Relaxed surfaces of Cs6SeI4 (R-3c)

Miller indices refer to the conventional cell with roughly a = 15.2 Å, c = 19.0 Å. A slab's termination, or an adsorbate's site, needn't be the most stable one. Unless it was free, the lattice is the bulk crystal's, which may come from another functional.

A (11-20) slab (24 Cs, 16 I and 4 Se atoms), relaxed in r2SCAN+rVV10:
44
Lattice="10.4983 0 0 0.6451 15.0594 0 0 0 29.3005" pbc="T T F"
I 1.577 0.827 8.329
I 3.995 6.703 8.329
Cs 1.258 9.544 8.449
Cs 4.959 13.045 8.449
Cs 4.7 2.958 9.295
Cs 0.872 4.571 9.295
I 8.358 11.295 9.377
Cs 7.368 7.594 10.017
Cs 9.347 14.995 10.017
Se 5.401 0.012 10.843
Se 10.669 7.518 10.843
I 8.035 3.765 10.898
I 3.108 11.295 11.286
Cs 3.384 7.558 12.007
Cs 2.833 15.031 12.007
Cs 10.189 10.313 12.726
Cs 6.526 12.276 12.726
I 2.786 3.765 12.754
Cs 6.175 1.84 13.584
Cs 9.895 5.69 13.584
I 6.889 8.366 13.805
I 9.826 14.223 13.805
I 1.64 8.366 15.495
I 4.576 14.223 15.495
Cs 0.926 1.84 15.717
Cs 4.646 5.69 15.717
I 8.035 3.765 16.546
Cs 4.94 10.313 16.574
Cs 1.277 12.276 16.574
Cs 8.633 7.558 17.293
Cs 8.082 15.031 17.293
I 8.358 11.295 18.014
I 2.786 3.765 18.402
Se 0.152 0.012 18.458
Se 5.42 7.518 18.458
Cs 2.119 7.594 19.284
Cs 4.098 14.995 19.284
I 3.108 11.295 19.923
Cs 9.949 2.958 20.006
Cs 6.121 4.571 20.006
Cs 6.507 9.544 20.852
Cs 10.208 13.045 20.852
I 6.826 0.827 20.972
I 9.244 6.703 20.972

A (01-12) slab (24 Cs, 16 I and 4 Se atoms), relaxed in r2SCAN+rVV10 with the first 16 atoms held:
44
Lattice="10.4983 0 0 0 14.617 0 0 0 31.4394" pbc="T T F"
I 3.16 2.806 12.829
I 8.41 4.502 12.829
Cs 3.774 9.996 13.798
Cs 9.023 11.929 13.798
Cs 10.377 1.715 14.8
Cs 5.128 5.593 14.8
I 7.067 0 15.72
I 1.818 7.308 15.72
I 7.067 9.005 15.72
I 1.818 12.92 15.72
Cs 3.758 1.715 16.639
Cs 9.007 5.593 16.639
Cs 10.361 9.996 17.641
Cs 5.112 11.929 17.641
I 0.476 2.806 18.611
I 5.725 4.502 18.611
I 7.053 1.547 8.414
I 1.803 5.762 8.414
Cs 3.642 9.019 9.154
Cs 8.891 12.906 9.154
Cs 10.314 2.828 9.881
Cs 5.064 4.48 9.881
I 0.73 10.204 11.224
I 5.979 11.722 11.224
Se 9.937 0.014 11.849
Se 4.688 7.295 11.849
Cs 7.868 8.259 11.978
Cs 2.619 13.666 11.978
Cs 6.66 0.976 12.093
Cs 1.411 6.332 12.093
Cs 7.52 1.031 19.316
Cs 2.271 6.277 19.316
Cs 6.364 8.419 19.437
Cs 1.115 13.506 19.437
Se 9.599 7.315 19.673
Se 4.35 14.611 19.673
I 2.829 9.987 19.947
I 8.078 11.938 19.947
Cs 2.738 2.021 21.702
Cs 7.987 5.287 21.702
Cs 10.09 9.767 22.258
Cs 4.841 12.158 22.258
I 6.519 8.451 23.144
I 1.27 13.475 23.144

A (10-11) slab (12 Cs, 8 I and 2 Se atoms), relaxed in r2SCAN+rVV10 with the first 8 atoms held:
22
Lattice="10.4983 0 0 -0.3226 10.4933 0 0 0 26.2418" pbc="T T F"
Cs 0.185 1.175 11.627
I 8.41 4.389 12.217
I 1.818 8.417 12.217
Cs 5.128 6.563 12.808
I 3.16 3.207 13.434
Cs 9.007 7.882 14.088
Cs 6.634 1.357 14.194
Se 9.853 0.626 14.839
I 2.114 1.74 8.464
Cs 3.771 9.061 8.997
Cs 7.977 6.684 9.138
Se 4.819 5.893 9.442
Cs 5.402 2.654 10.113
Cs 1.676 5.011 10.326
I 6.971 9.734 11.076
Cs 2.289 10.287 15.472
Cs 9.899 3.9 15.694
I 5.669 8.426 16.056
Cs 3.88 5.258 16.87
I 0.659 7.225 17.219
I 6.67 2.926 17.6
Cs 8.447 10.127 17.925

A (12-32) slab (36 Cs, 24 I and 6 Se atoms), relaxed in r2SCAN+rVV10 with the first 28 atoms held:
66
Lattice="15.0732 0 0 0.4493 17.9908 0 0 0 29.2559" pbc="T T F"
Cs 0.663 8.778 12.41
Cs 6.109 1.923 12.451
Cs 2.327 4.369 12.544
I 4.33 7.644 12.498
I 4.555 16.639 12.498
Cs 8.222 15.505 12.585
Cs 10.806 1.195 13.104
I 8.921 4.654 13.144
I 12.091 15.261 13.487
Cs 0.888 16.193 13.544
Cs 10.088 11.794 13.671
I 1.609 12.271 14.133
Cs 5.39 10.942 14.152
Se 7.986 0.177 14.628
Se 8.211 9.172 14.628
I 14.812 6.074 15.122
Cs 11.031 7.403 15.104
Cs 6.333 6.551 15.585
Cs 0.46 2.152 15.712
I 4.33 3.084 15.769
I 7.5 13.691 16.112
Cs 5.615 17.15 16.152
Cs 8.2 2.84 16.671
Cs 14.095 13.976 16.712
I 11.867 1.706 16.758
Cs 0.685 9.567 16.846
I 12.091 10.701 16.758
Cs 10.312 16.422 16.805
I 11.538 4.748 8.264
Cs 15.122 3.413 8.442
Cs 13.476 8.092 8.37
Cs 3.321 7.281 8.943
I 1.303 10.493 9.051
I 4.19 3.409 9.245
Cs 8.128 3.759 9.282
Cs 2.795 17.867 9.551
Cs 12.862 16.984 9.947
I 8.768 0.247 9.997
Se 0.449 6.124 10.22
Se 0.688 15.355 10.203
Cs 3.43 13.273 10.641
I 7.184 12.068 11
Cs 14.047 12.617 11.192
Cs 8.08 8.319 11.432
I 11.958 9.111 11.658
I 14.597 1.684 11.848
Cs 12.691 5.191 11.9
Cs 3.73 13.153 17.356
I 1.825 16.66 17.408
I 4.463 9.234 17.598
Cs 8.341 10.026 17.824
Cs 2.374 5.728 18.064
I 9.237 6.277 18.256
Cs 12.991 5.072 18.615
Se 0.899 12.221 19.036
Se 0.66 2.99 19.053
I 7.203 0.107 19.259
Cs 3.559 1.361 19.309
Cs 13.626 0.478 19.705
Cs 8.293 14.586 19.974
I 12.231 14.936 20.011
I 15.118 7.852 20.205
Cs 13.1 11.064 20.313
Cs 1.299 14.932 20.814
Cs 2.945 10.253 20.886
I 4.883 13.597 20.992

A (10-10) slab (36 Cs, 24 I and 6 Se atoms), relaxed in r2SCAN+rVV10 with the first 30 atoms held:
66
Lattice="14.617 0 0 0 18.7339 0 0 0 29.9037" pbc="T T F"
Cs 13.644 1.147 12.41
Cs 0.973 10.514 12.41
Cs 1.715 5.098 12.838
Cs 5.593 7.391 12.846
Cs 12.902 14.465 12.838
Cs 9.024 16.758 12.846
Cs 6.336 1.976 13.275
Cs 8.281 11.343 13.275
I 10.114 1.561 14.311
I 4.502 10.928 14.311
Cs 11.929 5.098 14.523
Cs 2.688 14.465 14.523
Se 0 3.122 14.952
I 0 7.806 14.952
I 9.005 7.806 14.952
Se 0 12.489 14.952
I 0 17.173 14.952
I 5.612 17.173 14.952
Cs 2.688 1.147 15.381
Cs 11.929 10.514 15.381
I 4.502 4.683 15.592
I 10.114 14.05 15.592
Cs 8.281 4.269 16.629
Cs 6.336 13.636 16.629
Cs 12.902 1.147 17.065
Cs 5.593 8.22 17.058
Cs 1.715 10.514 17.065
Cs 9.024 17.587 17.058
Cs 0.973 5.098 17.494
Cs 13.644 14.465 17.494
Cs 6.037 7.244 8.403
Cs 8.579 16.611 8.403
Cs 5.204 2.311 8.956
Cs 9.413 11.678 8.956
I 2.916 7.834 10.216
I 11.701 17.201 10.216
Se 7.147 0.044 10.412
Se 7.47 9.41 10.412
Cs 10.045 1.977 10.457
Cs 4.572 11.343 10.457
I 12.726 4.613 10.804
I 7.399 4.732 10.799
I 1.891 13.98 10.804
I 7.218 14.099 10.799
Cs 10.244 7.458 11.286
Cs 4.373 16.825 11.286
I 2.848 1.587 11.598
I 11.769 10.954 11.598
I 11.769 4.658 18.306
I 2.848 14.025 18.306
Cs 10.244 8.153 18.618
Cs 4.373 17.52 18.618
I 7.218 1.513 19.105
I 1.891 1.632 19.099
I 7.399 10.88 19.105
I 12.726 10.999 19.099
Cs 4.572 4.268 19.446
Cs 10.045 13.635 19.446
Se 7.47 6.201 19.492
Se 7.147 15.568 19.492
I 2.916 7.778 19.688
I 11.701 17.145 19.688
Cs 9.413 3.934 20.947
Cs 5.204 13.301 20.947
Cs 6.037 8.368 21.501
Cs 8.579 17.735 21.501

A (13-41) slab (36 Cs, 24 I and 6 Se atoms), relaxed in r2SCAN+rVV10 with the first 32 atoms held:
66
Lattice="15.0732 0 0 6.638 22.214 0 0 0 30.0837" pbc="T T F"
Cs 12.028 2.503 12.594
Se 14.175 19.809 12.701
Cs 9.683 14.902 12.807
I 3.656 0.072 13.563
I 3.431 5.582 13.687
Cs 4.985 14.682 13.761
Cs 5.21 9.094 13.86
I 13.689 9.75 13.964
I 13.464 15.261 14.087
Cs 11.354 18.636 14.108
Cs 7.301 4.786 14.176
Cs 6.627 21.408 14.288
Se 14.849 2.548 14.426
Cs 14.635 5.902 14.565
Cs 7.323 0.309 14.676
Cs 9.908 8.674 14.744
I 7.798 12.049 14.765
I 7.573 17.56 14.888
Cs 16.052 18.216 14.992
Cs 16.276 12.628 15.092
I 17.831 21.728 15.165
I 10.968 5.024 15.289
Cs 11.579 12.408 16.045
Se 7.087 7.5 16.152
Cs 2.596 2.593 16.258
I 3.207 9.976 17.014
I 18.055 15.487 17.138
Cs 12.971 2.372 17.211
Cs 19.834 18.998 17.311
I 13.24 19.655 17.415
I 6.377 2.951 17.538
Cs 4.267 6.327 17.559
Cs 9.282 15.188 8.345
Cs 18.802 14.575 9.466
I 10.849 12.484 10.185
I 10.553 18.049 10.345
Se 6.823 14.976 10.642
Cs 12.331 21.592 10.553
I 20.785 22.076 10.61
Cs 7.302 11.652 10.948
Cs 14.217 16.934 10.922
Cs 6.747 18.389 11.135
I 8.33 2.111 11.388
Cs 17.095 21.061 11.448
Cs 1.738 2.67 11.717
I 18.049 17.345 11.81
I 18.587 11.814 11.863
Cs 14.45 8.973 17.553
Cs 6.8 14.966 17.692
Se 14.376 12.393 17.971
Cs 6.94 10.319 18.09
Cs 14.159 15.847 18.115
Cs 9.531 18.825 18.085
I 7.186 21.896 18.061
I 15.561 5.272 18.236
Cs 8.983 5.777 18.328
I 10.651 9.471 18.572
I 10.418 15.085 18.659
Cs 17.242 12.398 19.687
Se 6.577 17.762 20.071
Cs 12.401 12.39 20.595
I 5.873 12.989 20.82
Cs 18.706 16.087 20.968
Cs 6.747 20.766 21.448
I 15.192 14.935 21.761
Cs 8.436 15.502 21.761
